Relaxed structures from a DFT study of the gas-phase reaction HF + cyclo[OSiH2OSiH2OSiH2OSiH2] → HOSiH2OSiH2OSiH2OSiH2F; second reactant: a molecular model of a siloxane ring of four Si, surface modeled: silica

They can include metastable forms and fragments. Learned potentials proposed many of the starting structures.

A free molecule (1 F, 9 H, 4 O and 4 Si atoms, singlet), relaxed in ωB97X-D3(BJ):
18
pbc="F F F"
O 0.43 2.028 1.182
H -0.298 2.315 0.618
Si 1.755 1.467 0.398
H 2.797 1.292 1.436
H 2.181 2.384 -0.682
O 1.456 0.016 -0.314
Si 1.404 -1.569 0.073
H 2.376 -1.853 1.156
H 1.695 -2.356 -1.144
O -0.095 -1.966 0.591
Si -1.492 -1.248 1.031
H -2.498 -2.308 1.247
H -1.294 -0.417 2.237
O -2.034 -0.277 -0.176
Si -1.691 0.399 -1.603
H -2.943 0.627 -2.35
H -0.7 -0.391 -2.359
F -1.05 1.854 -1.339
